Relaxed point defects in Pb2Pa2O7 (Fd-3m)

Each is one defect in a periodic cell, named by the atoms that it adds and removes. Nearby atoms may have rearranged, and its site needn't be the most stable one. Unless it was free, the lattice is the bulk crystal's, which may come from another functional.

One O vacancy (O55Pa16Pb16, net moment 1.5 μB), relaxed in r2SCAN:
87
Lattice="0 11.4321 0 -11.4321 0 0 -11.4321 11.4321 11.4321" pbc="T T T"
O -7.145 4.287 0.739
O -1.429 10.003 0.825
O -12.258 1.426 1.426
O -7.747 1.432 1.432
O -10 3.685 1.432
O -4.29 4.889 1.432
O -6.543 7.142 1.432
O -2.032 7.148 1.426
O -4.284 9.4 1.426
O -10.006 10.606 1.426
O -4.411 1.553 1.553
O -9.88 7.022 1.553
O -12.861 4.287 1.982
O -7.145 10.003 1.982
Pb -5.624 2.766 2.766
Pb -8.666 5.808 2.766
Pa -11.445 2.85 2.85
Pa -14.277 5.724 2.85
Pb -11.452 8.594 2.91
Pa -5.708 8.587 2.85
Pb -14.27 11.412 2.91
Pa -8.582 11.419 2.85
O -4.29 7.142 3.685
O -10 12.864 3.685
O -15.029 4.287 4.287
O -10.693 4.287 4.287
O -12.861 6.592 4.287
O -7.145 7.835 4.287
O -12.861 10.003 4.287
O -9.45 10.003 4.287
O -4.84 10.003 4.287
O -7.145 12.171 4.287
O -12.861 13.414 4.287
O -10 7.142 4.889
O -15.722 12.864 4.889
Pa -11.445 5.724 5.724
Pb -14.27 8.594 5.664
Pa -8.582 8.587 5.724
Pa -17.14 11.419 5.724
Pb -11.452 11.412 5.664
Pa -14.277 14.282 5.724
Pb -17.056 5.808 5.808
Pb -8.666 14.198 5.808
O -7.145 10.003 6.592
O -12.861 15.719 6.592
O -15.843 7.022 7.022
O -9.88 12.985 7.022
O -12.258 7.148 7.148
O -7.747 7.142 7.142
O -10.006 9.4 7.148
O -15.716 10.606 7.148
O -17.975 12.864 7.142
O -13.464 12.858 7.148
O -15.722 15.117 7.142
O -10 16.321 7.142
O -12.861 10.003 7.749
O -18.577 15.719 7.835
Pb -17.2 8.594 8.594
Pa -11.436 8.578 8.578
Pb -19.954 11.412 8.594
Pa -14.286 11.428 8.578
Pa -17.14 14.282 8.587
Pb -11.452 14.342 8.594
Pb -14.27 17.096 8.594
Pa -20.014 17.156 8.587
O -15.716 12.858 9.4
O -10.006 18.58 9.4
O -18.577 10.003 10.003
O -15.115 10.003 10.003
O -10.607 10.003 10.003
O -12.861 12.257 10.003
O -18.577 13.414 10.003
O -20.882 15.719 10.003
O -16.272 15.719 10.003
O -12.861 15.719 10.003
O -18.577 18.024 10.003
O -12.861 19.181 10.003
O -21.438 12.858 10.606
O -15.716 18.58 10.606
Pb -17.2 11.412 11.412
Pa -11.436 11.428 11.428
Pa -20.014 14.282 11.419
Pb -14.27 14.342 11.412
Pb -11.452 17.096 11.412
Pa -17.14 17.156 11.419
Pb -19.954 20.026 11.412
Pa -14.286 20.01 11.428
